Relaxed point defects in InLuO3 (Ibca)

Each is one defect in a periodic cell, named by the atoms that it adds and removes. Nearby atoms may have rearranged, and its site needn't be the most stable one. Unless it was free, the lattice is the bulk crystal's, which may come from another functional.

One O vacancy (In16Lu16O47, charge +2), loosely relaxed in r2SCAN:
79
Lattice="10.2553 0 0 0 0 -10.273 0 10.2838 0" pbc="T T T"
Lu 5.179 2.47 -10.031
Lu 0.006 7.723 -9.927
O 3.543 1.357 -9.128
O 6.476 3.945 -9.123
O 1.604 6.392 -9.144
O 8.683 9.039 -9.142
O 9.147 1.614 -9.006
O 1.32 3.571 -9.05
O 6.275 6.765 -9.016
O 4.021 8.762 -9.029
O 6.361 1.099 -8.714
O 9.05 6.216 -8.695
O 1.221 9.207 -8.698
In 4.81 0.001 -7.691
In 7.664 2.559 -7.692
In 0.369 5.136 -7.702
In 2.565 7.73 -7.721
In 7.735 7.739 -7.699
In 9.884 10.267 -7.701
In 2.414 2.382 -7.648
In 5.654 5.253 -7.623
O 3.928 6.117 -6.834
O 1.165 1.013 -6.653
O 9.04 4.029 -6.74
O 6.354 9.187 -6.723
O 3.992 1.58 -6.394
O 6.233 3.589 -6.382
O 1.159 6.694 -6.385
O 9.156 8.706 -6.379
O 8.641 1.251 -6.271
O 1.597 3.836 -6.286
O 3.547 9.005 -6.273
O 6.782 6.43 -6.23
Lu 10.227 2.543 -5.457
Lu 5.141 7.715 -5.49
Lu 2.572 0.295 -5.101
Lu 7.714 4.798 -5.11
Lu 2.565 5.438 -5.131
Lu 7.698 9.944 -5.13
Lu 5.124 2.569 -4.773
Lu 0.013 7.699 -4.792
O 6.716 1.25 -4.002
O 8.665 6.392 -3.995
O 1.59 9.018 -3.998
O 1.117 1.558 -3.88
O 9.138 3.566 -3.881
O 3.538 3.884 -3.922
O 4.01 6.698 -3.941
O 6.236 8.695 -3.905
O 1.223 6.221 -3.556
O 9.048 9.175 -3.552
O 3.921 1.103 -3.544
O 6.34 4.033 -3.543
In 2.555 2.547 -2.565
In 7.71 2.555 -2.581
In 4.803 5.169 -2.572
In 9.866 5.166 -2.586
In 2.576 7.73 -2.598
In 7.696 7.721 -2.572
In 0.344 10.272 -2.566
In 5.477 10.254 -2.597
O 9.063 1.108 -1.569
O 1.144 4.046 -1.629
O 6.34 6.257 -1.576
O 3.916 9.2 -1.585
O 6.252 1.547 -1.273
O 3.551 6.432 -1.173
O 9.13 6.71 -1.235
O 1.135 8.72 -1.24
O 1.6 1.277 -1.125
O 3.973 3.645 -1.099
O 8.628 3.869 -1.097
O 6.725 9.04 -1.148
Lu 5.136 7.744 -0.35
Lu 10.249 2.561 -0.34
Lu 2.412 4.901 -0.205
Lu 7.724 0.308 -0.014
Lu 7.679 5.485 -0.012
Lu 2.565 9.969 -0.009

One O vacancy (In16Lu16O47, charge +1, atomic moments summing to 0.5 μB), loosely relaxed in r2SCAN:
79
Lattice="10.2553 0 0 0 0 -10.273 0 10.2838 0" pbc="T T T"
Lu 5.182 2.518 -9.979
Lu 0.004 7.719 -9.927
O 3.557 1.323 -9.137
O 6.641 3.892 -9.146
O 1.599 6.395 -9.144
O 8.675 9.028 -9.136
O 9.155 1.588 -9.017
O 1.234 3.575 -9.034
O 6.259 6.729 -9.03
O 4.014 8.746 -9.026
O 6.362 1.084 -8.708
O 9.053 6.227 -8.7
O 1.219 9.195 -8.693
In 2.519 2.493 -7.662
In 7.689 2.559 -7.699
In 0.36 5.143 -7.699
In 5.479 5.149 -7.71
In 2.56 7.725 -7.707
In 7.702 7.705 -7.702
In 4.805 10.279 -7.695
In 9.904 10.271 -7.697
O 3.891 6.2 -6.758
O 1.208 1.07 -6.695
O 9.05 4.03 -6.733
O 6.35 9.172 -6.719
O 4.017 1.559 -6.378
O 6.248 3.556 -6.389
O 1.125 6.706 -6.379
O 9.14 8.702 -6.383
O 8.665 1.242 -6.27
O 1.594 3.865 -6.269
O 6.709 6.373 -6.289
O 3.544 9.02 -6.268
Lu 10.243 2.556 -5.472
Lu 5.132 7.698 -5.496
Lu 2.571 0.313 -5.115
Lu 7.692 4.803 -5.145
Lu 2.556 5.458 -5.123
Lu 7.692 9.943 -5.136
Lu 5.133 2.57 -4.778
Lu 10.253 7.709 -4.788
O 6.719 1.247 -3.997
O 3.541 3.887 -3.95
O 8.653 6.394 -4.01
O 1.583 9.029 -4.002
O 1.118 1.568 -3.883
O 9.139 3.573 -3.891
O 4.006 6.709 -3.911
O 6.236 8.698 -3.902
O 6.344 4.038 -3.55
O 1.211 6.242 -3.55
O 9.041 9.184 -3.552
O 3.919 1.105 -3.543
In 2.563 2.559 -2.562
In 7.707 2.565 -2.58
In 4.797 5.16 -2.572
In 9.881 5.157 -2.583
In 2.569 7.733 -2.585
In 7.689 7.716 -2.575
In 0.344 10.282 -2.568
In 5.476 10.264 -2.585
O 9.055 1.11 -1.573
O 1.19 4.064 -1.595
O 6.34 6.252 -1.58
O 3.914 9.198 -1.578
O 6.247 1.563 -1.253
O 3.537 6.418 -1.16
O 9.134 6.718 -1.246
O 1.126 8.727 -1.24
O 1.596 1.276 -1.126
O 4 3.613 -1.15
O 8.656 3.883 -1.123
O 6.719 9.036 -1.144
Lu 10.253 2.569 -0.341
Lu 5.128 7.726 -0.345
Lu 2.49 4.858 -0.107
Lu 7.72 0.309 -0.007
Lu 7.686 5.483 -0.006
Lu 2.565 9.969 0.001

One Lu vacancy (In16Lu15O48, charge -3), loosely relaxed in r2SCAN:
79
Lattice="10.2553 0 0 0 0 -10.273 0 10.2838 0" pbc="T T T"
Lu 7.69 5.485 -10.271
Lu 2.562 9.943 -10.272
Lu 5.033 2.645 -9.917
Lu 0.037 7.673 -9.919
O 6.741 3.9 -9.155
O 3.523 1.22 -9.141
O 9.105 1.547 -9.051
O 1.53 6.446 -9.069
O 8.665 9.018 -9.138
O 6.232 6.714 -9.015
O 4.025 8.716 -9.025
O 0.965 3.411 -8.873
O 6.328 1.117 -8.695
O 9.012 6.241 -8.688
O 1.203 9.221 -8.703
O 4.038 3.886 -8.466
In 0.421 5.131 -7.788
In 4.772 0.021 -7.715
In 9.908 0.025 -7.726
In 2.557 2.619 -7.733
In 7.709 2.596 -7.733
In 5.461 5.133 -7.698
In 2.565 7.672 -7.745
In 7.693 7.711 -7.716
O 1.211 1.093 -6.702
O 9.053 4.074 -6.72
O 3.921 6.267 -6.702
O 6.345 9.201 -6.719
O 4.01 1.552 -6.363
O 6.29 3.555 -6.356
O 9.137 8.728 -6.38
O 8.664 1.266 -6.28
O 6.713 6.405 -6.269
O 1.108 6.724 -6.348
O 3.52 9.027 -6.291
O 1.587 3.903 -6.218
Lu 0.01 2.593 -5.494
Lu 5.114 7.727 -5.496
Lu 2.564 0.336 -5.138
Lu 7.691 4.807 -5.138
Lu 2.564 5.491 -5.138
Lu 7.694 9.971 -5.135
Lu 5.115 2.594 -4.779
Lu 0.014 7.728 -4.78
O 3.536 3.902 -4.056
O 6.719 1.266 -3.996
O 8.669 6.407 -4.004
O 1.608 9.028 -3.98
O 1.117 1.553 -3.908
O 9.093 3.557 -3.914
O 4.021 6.722 -3.925
O 6.247 8.727 -3.895
O 3.917 1.09 -3.571
O 6.331 4.075 -3.554
O 1.207 6.267 -3.572
O 9.04 9.199 -3.554
In 0.354 0.021 -2.557
In 9.926 5.133 -2.576
In 7.689 7.714 -2.557
In 5.478 0.025 -2.549
In 2.574 2.618 -2.542
In 7.672 2.592 -2.54
In 4.707 5.13 -2.485
In 2.565 7.673 -2.531
O 1.091 3.885 -1.806
O 9.056 1.118 -1.577
O 6.374 6.239 -1.587
O 3.926 9.226 -1.569
O 4.165 3.41 -1.399
O 9.151 6.711 -1.26
O 1.105 8.714 -1.251
O 6.276 1.55 -1.221
O 3.595 6.445 -1.209
O 1.607 1.221 -1.136
O 8.642 3.899 -1.12
O 6.717 9.017 -1.134
Lu 5.089 7.669 -0.356
Lu 0.096 2.642 -0.349
Lu 7.693 0.343 -0.002

One Lu vacancy (In16Lu15O48, charge -2, atomic moments summing to 0.9 μB), loosely relaxed in r2SCAN:
79
Lattice="10.2553 0 0 0 0 -10.273 0 10.2838 0" pbc="T T T"
Lu 5.045 2.634 -9.908
Lu 0.026 7.681 -9.93
O 3.525 1.219 -9.136
O 6.74 3.899 -9.148
O 1.554 6.431 -9.066
O 8.67 9.026 -9.145
O 9.129 1.563 -9.049
O 6.239 6.715 -9.014
O 4.025 8.712 -9.021
O 0.977 3.434 -8.898
O 6.335 1.116 -8.694
O 9.027 6.245 -8.693
O 1.211 9.195 -8.699
O 4.029 3.897 -8.476
In 0.398 5.13 -7.761
In 4.779 0.019 -7.711
In 9.916 0.02 -7.725
In 2.567 2.61 -7.723
In 7.709 2.591 -7.73
In 5.466 5.134 -7.691
In 2.584 7.687 -7.722
In 7.698 7.716 -7.713
O 1.218 1.099 -6.713
O 9.051 4.069 -6.721
O 3.925 6.264 -6.691
O 6.345 9.196 -6.716
O 4.015 1.553 -6.362
O 6.289 3.555 -6.358
O 1.109 6.723 -6.37
O 9.14 8.73 -6.385
O 8.668 1.261 -6.281
O 6.719 6.408 -6.27
O 3.533 9.027 -6.279
O 1.586 3.904 -6.231
Lu 0.008 2.588 -5.493
Lu 5.126 7.724 -5.482
Lu 2.565 0.337 -5.138
Lu 7.69 4.81 -5.135
Lu 2.564 5.487 -5.135
Lu 7.691 9.971 -5.137
Lu 5.121 2.588 -4.78
Lu 0.003 7.724 -4.789
O 6.718 1.261 -3.992
O 3.539 3.901 -4.047
O 8.665 6.408 -4.004
O 1.595 9.029 -3.995
O 1.114 1.552 -3.911
O 9.095 3.556 -3.916
O 4.02 6.721 -3.9
O 6.245 8.73 -3.887
O 3.912 1.094 -3.564
O 6.332 4.069 -3.553
O 1.202 6.264 -3.58
O 9.038 9.195 -3.556
In 0.35 0.019 -2.562
In 9.915 5.137 -2.581
In 2.544 7.69 -2.552
In 7.683 7.714 -2.56
In 5.468 0.022 -2.547
In 2.567 2.609 -2.549
In 7.673 2.593 -2.543
In 4.726 5.122 -2.507
O 1.099 3.898 -1.802
O 9.051 1.117 -1.581
O 6.352 6.244 -1.58
O 3.917 9.197 -1.573
O 4.153 3.428 -1.382
O 9.141 6.717 -1.259
O 1.103 8.713 -1.251
O 6.263 1.557 -1.225
O 3.571 6.435 -1.206
O 1.604 1.22 -1.138
O 8.644 3.901 -1.126
O 6.712 9.026 -1.127
Lu 0.082 2.635 -0.375
Lu 5.101 7.683 -0.344
Lu 7.694 0.353 0
Lu 7.69 5.477 -0.001
Lu 2.564 9.945 0

One In vacancy (In15Lu16O48, charge -3), loosely relaxed in r2SCAN:
79
Lattice="10.2553 0 0 0 0 -10.273 0 10.2838 0" pbc="T T T"
Lu 7.697 0.352 -10.266
Lu 7.733 5.471 -10.252
Lu 2.586 9.971 -10.252
Lu 2.527 4.789 -10.218
Lu 5.088 2.61 -9.886
Lu 0.025 7.719 -9.916
O 3.737 1.129 -9.296
O 0.872 3.825 -9.185
O 6.812 3.89 -9.126
O 1.624 6.459 -9.146
O 8.667 9.031 -9.144
O 9.169 1.546 -9.04
O 6.289 6.732 -9.041
O 4.023 8.643 -9.018
O 4.079 4.276 -8.912
O 6.407 1.115 -8.684
O 9.061 6.275 -8.67
O 1.212 9.198 -8.712
In 4.779 0.026 -7.749
In 7.695 2.573 -7.704
In 0.354 5.115 -7.659
In 5.486 5.154 -7.711
In 2.567 7.714 -7.704
In 7.694 7.712 -7.705
In 9.903 10.273 -7.697
O 8.983 4.028 -6.723
O 3.922 6.228 -6.696
O 6.328 9.151 -6.738
O 1.055 0.867 -6.497
O 6.219 3.597 -6.367
O 1.111 6.783 -6.391
O 9.098 8.694 -6.369
O 8.575 1.253 -6.282
O 6.721 6.396 -6.263
O 3.51 8.967 -6.262
O 4.263 1.317 -6.224
O 1.398 4.014 -6.114
Lu 0.046 2.533 -5.523
Lu 5.109 7.707 -5.491
Lu 2.605 0.354 -5.191
Lu 2.547 5.454 -5.157
Lu 7.656 9.955 -5.156
Lu 7.692 4.791 -5.142
Lu 5.122 2.55 -4.79
Lu 0.021 7.748 -4.787
O 6.723 1.241 -3.969
O 3.556 3.899 -4.023
O 8.672 6.402 -4.012
O 1.613 9.045 -3.985
O 1.137 1.596 -3.857
O 9.127 3.548 -3.904
O 4.028 6.718 -3.872
O 6.232 8.712 -3.88
O 1.21 6.268 -3.562
O 9.034 9.199 -3.562
O 3.909 1.119 -3.472
O 6.358 4.052 -3.537
In 0.366 0.021 -2.575
In 2.566 2.571 -2.569
In 7.694 2.571 -2.568
In 4.768 5.122 -2.563
In 9.922 5.122 -2.6
In 2.566 7.713 -2.568
In 7.693 7.713 -2.567
In 5.466 0.02 -2.535
O 1.225 4.023 -1.664
O 9.031 1.091 -1.598
O 6.354 6.226 -1.573
O 3.923 9.158 -1.574
O 3.996 3.546 -1.279
O 9.156 6.715 -1.254
O 1.104 8.708 -1.264
O 6.262 1.594 -1.231
O 8.666 3.9 -1.166
O 3.52 6.38 -1.152
O 1.577 1.243 -1.113
O 6.716 9.025 -1.123
Lu 0.013 2.594 -0.343
Lu 5.111 7.678 -0.349

One In vacancy (In15Lu16O48, charge -2, atomic moments summing to 0.9 μB), relaxed in r2SCAN:
79
Lattice="10.2553 0 0 0 0 -10.273 0 10.2838 0" pbc="T T T"
Lu 7.727 5.474 -10.257
Lu 2.587 9.96 -10.254
Lu 2.529 4.801 -10.232
Lu 5.1 2.609 -9.903
Lu 0.02 7.719 -9.92
O 3.744 1.133 -9.289
O 0.89 3.815 -9.179
O 6.798 3.89 -9.123
O 1.621 6.455 -9.146
O 8.666 9.031 -9.146
O 9.162 1.551 -9.04
O 6.284 6.73 -9.038
O 4.023 8.654 -9.017
O 4.077 4.267 -8.913
O 6.398 1.117 -8.685
O 9.057 6.271 -8.673
O 1.213 9.2 -8.706
In 4.786 0.012 -7.74
In 7.694 2.571 -7.704
In 0.348 5.131 -7.668
In 5.494 5.16 -7.706
In 2.566 7.713 -7.704
In 7.693 7.713 -7.705
In 9.894 10.266 -7.703
O 8.991 4.025 -6.723
O 3.921 6.227 -6.702
O 6.332 9.156 -6.735
O 1.057 0.877 -6.496
O 6.226 3.592 -6.368
O 1.11 6.772 -6.39
O 9.104 8.695 -6.371
O 8.591 1.253 -6.285
O 6.723 6.395 -6.262
O 3.512 8.972 -6.262
O 4.243 1.329 -6.229
O 1.39 4.009 -6.118
Lu 0.032 2.534 -5.504
Lu 5.114 7.708 -5.489
Lu 2.604 0.342 -5.177
Lu 2.548 5.466 -5.153
Lu 7.661 9.953 -5.151
Lu 7.692 4.798 -5.134
Lu 5.129 2.556 -4.787
Lu 0.017 7.744 -4.786
O 6.723 1.244 -3.974
O 3.546 3.895 -4.027
O 8.672 6.401 -4.008
O 1.61 9.044 -3.984
O 1.135 1.591 -3.858
O 9.127 3.551 -3.903
O 4.026 6.716 -3.877
O 6.234 8.712 -3.883
O 1.21 6.264 -3.559
O 9.035 9.197 -3.56
O 3.911 1.121 -3.486
O 6.351 4.049 -3.542
In 0.363 0.011 -2.571
In 2.566 2.571 -2.568
In 7.694 2.571 -2.568
In 4.77 5.131 -2.565
In 9.92 5.128 -2.594
In 2.566 7.713 -2.568
In 7.694 7.713 -2.568
In 5.47 0.015 -2.541
O 9.037 1.093 -1.594
O 1.222 4.021 -1.65
O 6.353 6.228 -1.575
O 3.923 9.161 -1.578
O 3.998 3.551 -1.278
O 9.154 6.715 -1.253
O 1.108 8.711 -1.259
O 6.261 1.592 -1.232
O 8.666 3.898 -1.162
O 3.523 6.383 -1.152
O 1.589 1.246 -1.11
O 6.716 9.025 -1.127
Lu 0.007 2.586 -0.348
Lu 5.116 7.683 -0.349
Lu 7.696 0.344 -0.001

One interstitial O atom (In16Lu16O49, charge -2), loosely relaxed in r2SCAN:
81
Lattice="10.2553 0 0 0 0 -10.273 0 10.2838 0" pbc="T T T"
Lu 7.682 0.362 -10.261
Lu 2.427 10.03 -10.135
Lu 5.149 2.587 -9.935
Lu 0.023 7.69 -9.896
O 3.722 1.218 -9.187
O 8.687 9.065 -9.159
O 1.105 1.129 -9.146
O 8.897 1.738 -9.083
O 1.046 3.75 -9.061
O 6.676 3.95 -9.128
O 1.631 6.383 -9.149
O 6.239 6.746 -9.026
O 4.002 8.703 -9.009
O 6.34 1.102 -8.663
O 3.876 4.009 -8.704
O 9.025 6.256 -8.684
O 1.199 8.945 -8.549
In 2.392 2.4 -7.859
In 9.998 0.107 -7.833
In 4.793 0.001 -7.707
In 7.647 2.615 -7.69
In 5.442 5.146 -7.728
In 0.335 5.156 -7.696
In 2.596 7.663 -7.681
In 7.708 7.747 -7.711
O 9.027 4.079 -6.688
O 3.921 6.218 -6.691
O 6.349 9.187 -6.706
O 1.176 1.025 -6.53
O 3.971 1.566 -6.409
O 6.227 3.605 -6.38
O 1.114 6.669 -6.352
O 9.153 8.729 -6.394
O 8.66 1.275 -6.305
O 1.593 3.846 -6.306
O 6.725 6.403 -6.278
O 3.57 9.008 -6.241
Lu 0.004 2.566 -5.488
Lu 5.147 7.707 -5.469
Lu 7.729 9.968 -5.166
Lu 2.581 0.313 -5.115
Lu 7.69 4.826 -5.123
Lu 2.551 5.435 -5.14
Lu 5.131 2.555 -4.823
Lu 0.002 7.716 -4.799
O 6.743 1.259 -4.014
O 3.569 3.885 -4.024
O 8.67 6.403 -3.998
O 1.594 9.008 -3.993
O 1.123 1.6 -3.914
O 9.139 3.577 -3.89
O 4.005 6.707 -3.89
O 6.27 8.714 -3.894
O 3.961 1.101 -3.59
O 6.344 4.034 -3.56
O 9.058 9.193 -3.566
O 1.216 6.226 -3.542
In 0.38 0.009 -2.581
In 2.596 2.578 -2.611
In 7.724 2.565 -2.553
In 4.798 5.149 -2.572
In 7.715 7.731 -2.556
In 5.47 10.28 -2.562
In 9.924 5.108 -2.534
In 2.563 7.728 -2.535
O 9.066 1.074 -1.579
O 1.24 4.001 -1.594
O 6.346 6.257 -1.585
O 3.909 9.19 -1.587
O 1.716 1.196 -1.348
O 6.254 1.574 -1.263
O 4.044 3.588 -1.27
O 9.145 6.708 -1.248
O 1.099 8.705 -1.219
O 8.664 3.889 -1.135
O 3.55 6.392 -1.137
O 6.717 9.031 -1.138
Lu 5.101 7.747 -0.35
Lu 0.124 2.432 -0.277
Lu 2.559 4.802 -0.003
Lu 7.701 5.473 -0.008

One interstitial O atom (In16Lu16O49, charge -1, atomic moments summing to 0.9 μB), loosely relaxed in r2SCAN:
81
Lattice="10.2553 0 0 0 0 -10.273 0 10.2838 0" pbc="T T T"
Lu 2.492 9.96 -10.175
Lu 5.154 2.59 -9.944
Lu 0.009 7.688 -9.905
O 1.168 1.164 -9.239
O 3.699 1.218 -9.186
O 8.679 9.051 -9.153
O 1.053 3.741 -9.058
O 6.699 3.926 -9.123
O 1.622 6.404 -9.148
O 8.988 1.654 -9.024
O 6.236 6.731 -9.023
O 4.006 8.699 -9.006
O 6.353 1.107 -8.679
O 3.886 4.02 -8.713
O 9.024 6.254 -8.682
O 1.196 9.002 -8.571
In 9.944 0.038 -7.77
In 2.451 2.472 -7.832
In 4.802 0.002 -7.707
In 7.661 2.596 -7.681
In 5.449 5.14 -7.72
In 0.333 5.163 -7.693
In 2.588 7.669 -7.679
In 7.698 7.732 -7.705
O 9.03 4.066 -6.691
O 3.919 6.221 -6.698
O 6.347 9.186 -6.708
O 1.178 1.056 -6.623
O 3.975 1.57 -6.415
O 6.232 3.592 -6.382
O 1.113 6.681 -6.356
O 9.147 8.72 -6.385
O 8.661 1.265 -6.276
O 1.592 3.854 -6.297
O 6.72 6.4 -6.274
O 3.562 9.015 -6.252
Lu 10.253 2.574 -5.484
Lu 5.14 7.706 -5.47
Lu 2.573 0.317 -5.135
Lu 7.687 4.824 -5.122
Lu 2.555 5.443 -5.14
Lu 7.713 9.958 -5.148
Lu 5.129 2.557 -4.819
Lu 0 7.71 -4.788
O 6.732 1.255 -4.008
O 3.563 3.885 -4.022
O 8.667 6.399 -3.994
O 1.592 9.017 -3.995
O 1.122 1.577 -3.91
O 9.141 3.574 -3.885
O 4.004 6.709 -3.891
O 6.256 8.712 -3.886
O 3.941 1.094 -3.59
O 6.342 4.032 -3.56
O 9.051 9.188 -3.555
O 1.216 6.229 -3.542
In 0.369 -0.001 -2.576
In 2.597 2.587 -2.609
In 7.713 2.567 -2.56
In 4.799 5.151 -2.575
In 7.703 7.721 -2.558
In 5.464 10.282 -2.563
In 9.917 5.118 -2.542
In 2.564 7.725 -2.55
O 9.07 1.082 -1.57
O 1.233 4.011 -1.596
O 6.345 6.253 -1.58
O 3.907 9.191 -1.576
O 1.702 1.229 -1.287
O 6.256 1.572 -1.262
O 4.037 3.59 -1.267
O 9.142 6.706 -1.245
O 1.102 8.716 -1.221
O 8.657 3.885 -1.128
O 3.548 6.402 -1.142
O 6.717 9.031 -1.134
Lu 0.07 2.503 -0.31
Lu 5.112 7.736 -0.347
Lu 7.685 0.347 0.001
Lu 2.56 4.821 -0.009
Lu 7.697 5.472 -0.002

One interstitial Lu atom (In16Lu17O48, charge +3), loosely relaxed in r2SCAN:
81
Lattice="10.2553 0 0 0 0 -10.273 0 10.2838 0" pbc="T T T"
Lu 5.167 2.577 -9.968
Lu 10.242 7.725 -9.947
O 6.776 3.862 -9.16
O 3.484 1.288 -9.076
O 9.335 1.508 -9.055
O 1.571 6.41 -9.143
O 6.238 6.707 -9.052
O 3.997 8.714 -9.084
O 8.616 8.997 -9.117
O 1.186 3.498 -9.01
Lu 1.331 1.345 -8.811
O 4.018 4.146 -8.773
O 1.176 9.377 -8.758
O 6.364 1.092 -8.724
O 9.044 6.239 -8.709
In 7.678 2.557 -7.699
In 0.32 5.168 -7.698
In 5.556 5.183 -7.709
In 2.581 7.697 -7.726
In 7.637 7.654 -7.716
In 4.802 10.256 -7.721
In 9.652 10.072 -7.563
In 3.062 3.036 -7.352
O 1.189 1.075 -6.714
O 9.048 3.993 -6.742
O 3.901 6.191 -6.738
O 6.33 9.166 -6.736
O 6.193 3.549 -6.402
O 1.119 6.744 -6.399
O 8.638 1.204 -6.286
O 4.065 1.549 -6.337
O 6.705 6.377 -6.27
O 9.03 8.568 -6.318
O 3.521 9.035 -6.318
O 1.571 3.919 -6.245
Lu 10.236 2.548 -5.463
Lu 5.112 7.696 -5.499
Lu 7.684 4.799 -5.151
Lu 2.579 0.303 -5.1
Lu 2.558 5.514 -5.102
Lu 7.64 9.906 -5.1
Lu 10.251 7.692 -4.762
Lu 5.153 2.564 -4.722
O 6.719 1.232 -4.003
O 3.511 3.869 -4.033
O 8.646 6.38 -4.016
O 1.587 9.025 -3.997
O 9.133 3.555 -3.911
O 4.021 6.69 -3.909
O 6.23 8.681 -3.906
O 1.115 1.553 -3.841
O 6.334 4.051 -3.576
O 1.201 6.237 -3.558
O 3.901 1.092 -3.512
O 9.037 9.178 -3.546
In 2.553 2.571 -2.562
In 7.648 2.578 -2.622
In 4.783 5.134 -2.584
In 9.869 5.182 -2.624
In 2.57 7.662 -2.624
In 7.683 7.693 -2.588
In 0.32 10.262 -2.561
In 5.512 10.269 -2.6
O 3.994 9.088 -1.713
O 9.032 1.145 -1.617
O 1.179 4.061 -1.609
O 6.34 6.232 -1.605
O 6.249 1.559 -1.263
O 3.986 3.554 -1.259
O 9.151 6.737 -1.252
O 1.165 8.696 -1.265
O 8.552 3.966 -1.246
O 3.531 6.387 -1.158
O 6.742 9.03 -1.148
O 1.542 1.26 -0.922
Lu 10.085 2.725 -0.552
Lu 5.167 7.669 -0.393
Lu 2.726 9.8 -0.232
Lu 7.702 0.308 -0.035
Lu 2.552 4.834 -0.043
Lu 7.681 5.503 -0.021

One interstitial Lu atom (In16Lu17O48, charge +2, atomic moments summing to 0.8 μB), loosely relaxed in r2SCAN:
81
Lattice="10.2553 0 0 0 0 -10.273 0 10.2838 0" pbc="T T T"
Lu 5.149 2.569 -9.975
Lu 10.247 7.742 -9.952
O 3.577 1.192 -9.185
O 6.788 3.867 -9.165
O 1.57 6.439 -9.158
O 1.038 3.609 -9.122
O 6.274 6.741 -9.076
O 4.007 8.668 -9.079
O 8.637 9.007 -9.129
O 9.398 1.515 -9.027
O 4.034 4.187 -8.873
O 1.222 9.433 -8.763
O 6.393 1.091 -8.73
O 9.045 6.252 -8.712
Lu 1.532 1.572 -8.612
In 5.585 5.214 -7.775
In 7.678 2.548 -7.711
In 0.3 5.153 -7.706
In 2.565 7.699 -7.731
In 7.666 7.673 -7.721
In 4.815 10.231 -7.747
In 9.714 10.114 -7.6
In 3.391 3.317 -7.042
O 8.994 3.991 -6.736
O 3.882 6.127 -6.744
O 6.326 9.133 -6.747
O 1.103 0.972 -6.622
O 6.107 3.546 -6.419
O 1.102 6.751 -6.403
O 8.597 1.209 -6.282
O 4.132 1.413 -6.307
O 6.707 6.371 -6.297
O 9.048 8.603 -6.343
O 3.512 8.986 -6.306
O 1.464 3.933 -6.236
Lu 5.101 7.672 -5.507
Lu 10.213 2.533 -5.448
Lu 7.655 4.788 -5.158
Lu 2.578 0.287 -5.11
Lu 2.495 5.522 -5.085
Lu 7.631 9.896 -5.126
Lu 10.229 7.7 -4.776
Lu 5.161 2.5 -4.688
O 3.496 3.843 -4.091
O 6.736 1.201 -3.976
O 8.627 6.369 -4.028
O 1.575 9.012 -4.003
O 9.102 3.549 -3.911
O 3.994 6.676 -3.916
O 6.212 8.664 -3.912
O 1.105 1.542 -3.828
O 6.321 4.023 -3.574
O 9.018 9.169 -3.558
O 3.893 1.076 -3.49
O 1.171 6.26 -3.544
In 2.544 2.555 -2.559
In 7.655 2.565 -2.603
In 4.769 5.122 -2.597
In 9.857 5.164 -2.625
In 2.558 7.678 -2.616
In 7.675 7.691 -2.592
In 0.309 10.255 -2.569
In 5.505 10.252 -2.58
O 1.179 4.051 -1.659
O 3.974 9.089 -1.695
O 9.029 1.116 -1.616
O 6.337 6.22 -1.617
O 6.254 1.555 -1.261
O 3.983 3.551 -1.291
O 9.15 6.74 -1.258
O 1.134 8.712 -1.279
O 8.564 3.953 -1.241
O 3.519 6.384 -1.18
O 6.741 9.026 -1.144
O 1.564 1.295 -0.895
Lu 10.113 2.695 -0.534
Lu 5.15 7.664 -0.405
Lu 2.687 9.821 -0.186
Lu 2.523 4.836 -0.055
Lu 7.719 0.309 -0.029
Lu 7.698 5.5 -0.031

One interstitial In atom (In17Lu16O48, charge +3), loosely relaxed in r2SCAN:
81
Lattice="10.2553 0 0 0 0 -10.273 0 10.2838 0" pbc="T T T"
Lu 5.165 2.577 -9.967
Lu 10.238 7.724 -9.948
O 6.773 3.859 -9.159
O 3.465 1.279 -9.076
O 1.57 6.405 -9.142
O 3.999 8.707 -9.076
O 8.627 9.006 -9.111
O 9.346 1.513 -9.043
O 1.188 3.474 -9.021
O 6.24 6.706 -9.048
In 1.324 1.338 -8.831
O 4.009 4.136 -8.765
O 1.184 9.393 -8.761
O 6.356 1.092 -8.723
O 9.044 6.239 -8.708
In 7.677 2.557 -7.695
In 0.319 5.164 -7.697
In 5.55 5.179 -7.706
In 2.588 7.691 -7.721
In 7.641 7.661 -7.713
In 4.796 10.254 -7.715
In 9.675 10.087 -7.553
In 3.02 2.997 -7.381
O 1.176 1.069 -6.734
O 9.048 3.997 -6.739
O 3.904 6.195 -6.737
O 6.328 9.169 -6.735
O 6.198 3.549 -6.4
O 1.118 6.742 -6.402
O 8.632 1.211 -6.282
O 4.056 1.549 -6.342
O 6.707 6.379 -6.27
O 9.035 8.577 -6.318
O 3.519 9.033 -6.311
O 1.569 3.915 -6.25
Lu 10.233 2.549 -5.469
Lu 5.114 7.696 -5.497
Lu 2.573 0.306 -5.108
Lu 7.683 4.801 -5.149
Lu 2.56 5.511 -5.105
Lu 7.639 9.911 -5.101
Lu 10.25 7.692 -4.763
Lu 5.151 2.567 -4.728
O 6.716 1.234 -4.002
O 3.512 3.872 -4.032
O 8.647 6.381 -4.014
O 1.586 9.026 -3.998
O 9.134 3.555 -3.911
O 4.02 6.69 -3.908
O 6.229 8.685 -3.904
O 1.114 1.554 -3.839
O 6.334 4.049 -3.575
O 1.203 6.238 -3.559
O 3.897 1.092 -3.518
O 9.034 9.177 -3.546
In 2.559 2.577 -2.565
In 7.652 2.577 -2.62
In 4.787 5.135 -2.586
In 9.872 5.179 -2.622
In 2.573 7.668 -2.623
In 7.68 7.694 -2.589
In 0.317 10.26 -2.564
In 5.509 10.272 -2.597
O 3.993 9.095 -1.704
O 9.04 1.142 -1.608
O 1.186 4.059 -1.612
O 6.341 6.232 -1.603
O 6.253 1.561 -1.26
O 3.99 3.556 -1.258
O 9.15 6.737 -1.251
O 1.161 8.703 -1.265
O 8.558 3.963 -1.241
O 3.532 6.389 -1.157
O 6.745 9.031 -1.143
O 1.545 1.268 -0.904
Lu 10.095 2.727 -0.542
Lu 5.168 7.67 -0.39
Lu 2.723 9.801 -0.213
Lu 7.704 0.309 -0.031
Lu 2.56 4.832 -0.045
Lu 7.68 5.499 -0.019
